Relaxed crystal structures

Mg3VS4 (Pm-3m), relaxed in r2SCAN+rVV10:
{"group": "Pm-3m", "cell": {"a": 5.16}, "sites": [["V", "1a", 0, 0, 0], ["Mg", "3c", 0, 0.5, 0.5], ["S", "3d", 0.5, 0, 0], ["S", "1b", 0.5, 0.5, 0.5]]}

Mn3VS4 (Pm-3m), relaxed in r2SCAN+rVV10:
{"group": "Pm-3m", "cell": {"a": 5.115}, "sites": [["V", "1a", 0, 0, 0], ["Mn", "3c", 0, 0.5, 0.5], ["S", "3d", 0.5, 0, 0], ["S", "1b", 0.5, 0.5, 0.5]]}

Al2VS4 (P-3m1), relaxed in r2SCAN+rVV10:
{"group": "P-3m1", "cell": {"a": 3.642, "c": 12.159}, "sites": [["V", "1a", 0, 0, 0], ["S", "2d", "1/3", "2/3", 0.1087], ["Al", "2d", "1/3", "2/3", 0.287], ["S", "2d", "1/3", "2/3", 0.6337]]}

Al2VS4 (R-3m), relaxed in r2SCAN+rVV10:
{"group": "R-3m", "cell": {"a": 3.623, "c": 36.777}, "sites": [["V", "3a", 0, 0, 0], ["S", "6c", 0, 0, 0.2969], ["Al", "6c", 0, 0, 0.2378], ["S", "6c", 0, 0, 0.1223]]}

Mg3VS4 (I4/mmm), relaxed in r2SCAN+rVV10:
{"group": "I4/mmm", "cell": {"a": 5.144, "c": 10.333}, "sites": [["V", "2a", 0, 0, 0], ["Mg", "2b", 0, 0, 0.5], ["Mg", "4d", 0, 0.5, 0.25], ["S", "4c", 0, 0.5, 0], ["S", "4e", 0, 0, 0.247]]}

Al2V2S5 (R3m), relaxed in r2SCAN+rVV10:
{"group": "R3m", "cell": {"a": 3.612, "c": 45.157}, "sites": [["V", "3a", 0, 0, 0.0316], ["V", "3a", 0, 0, 0.9684], ["S", "3a", 0, 0, 0.3333], ["S", "3a", 0, 0, 0.7276], ["S", "3a", 0, 0, 0.6057], ["Al", "3a", 0, 0, 0.7756], ["Al", "3a", 0, 0, 0.5577], ["S", "3a", 0, 0, 0.464], ["S", "3a", 0, 0, 0.2026]]}

Mg3VS4 (Pm-3m), relaxed in r2SCAN:
{"group": "Pm-3m", "cell": {"a": 5.175}, "sites": [["V", "1a", 0, 0, 0], ["Mg", "3c", 0, 0.5, 0.5], ["S", "3d", 0.5, 0, 0], ["S", "1b", 0.5, 0.5, 0.5]]}

Mg3VS4 (R-3m), relaxed in r2SCAN+rVV10:
{"group": "R-3m", "cell": {"a": 3.637, "c": 35.758}, "sites": [["V", "3a", 0, 0, 0], ["Mg", "3b", 0, 0, 0.5], ["Mg", "6c", 0, 0, 0.2508], ["S", "6c", 0, 0, 0.3737], ["S", "6c", 0, 0, 0.1246]]}

Mg3VS4 (P63/mmc), relaxed in r2SCAN+rVV10:
{"group": "P6_3/mmc", "cell": {"a": 3.64, "c": 47.502}, "sites": [["S", "2a", 0, 0, 0], ["Mg", "4f", "1/3", "2/3", 0.0317], ["S", "4f", "1/3", "2/3", 0.5633], ["Mg", "4e", 0, 0, 0.095], ["S", "4f", "1/3", "2/3", 0.1267], ["Mg", "4f", "1/3", "2/3", 0.6583], ["S", "4e", 0, 0, 0.1901], ["V", "4f", "1/3", "2/3", 0.2207], ["S", "2d", "1/3", "2/3", 0.75]]}
